Relaxed crystal structures

TaSbO4 (C2/c), relaxed in r2SCAN:
{"group": "I2/a", "cell": {"a": 4.974, "b": 11.189, "c": 5.762, "beta": 98.82}, "sites": [["Sb", "4e", 0.25, 0.6653, 0], ["Ta", "4e", 0.25, 0.0811, 0], ["O", "8f", -0.0042, 0.0322, 0.2065], ["O", "8f", 0.5061, 0.2111, 0.1413]]}

ZnMoO4 (C2/m), relaxed in r2SCAN:
{"group": "C2/m", "cell": {"a": 9.754, "b": 8.944, "c": 7.561, "beta": 113.36}, "sites": [["Zn", "4g", 0.5, 0.1965, 0], ["Zn", "4i", 0.8027, 0.5, 0.6543], ["Mo", "4h", 0.5, 0.2158, 0.5], ["Mo", "4i", 0.7834, 0.5, 0.1397], ["O", "8j", 0.4942, 0.1504, 0.2596], ["O", "4i", 0.8476, 0.5, 0.9378], ["O", "8j", 0.6652, 0.347, 0.0844], ["O", "4i", 0.3502, 0, 0.416], ["O", "8j", 0.653, 0.3338, 0.5732]]}
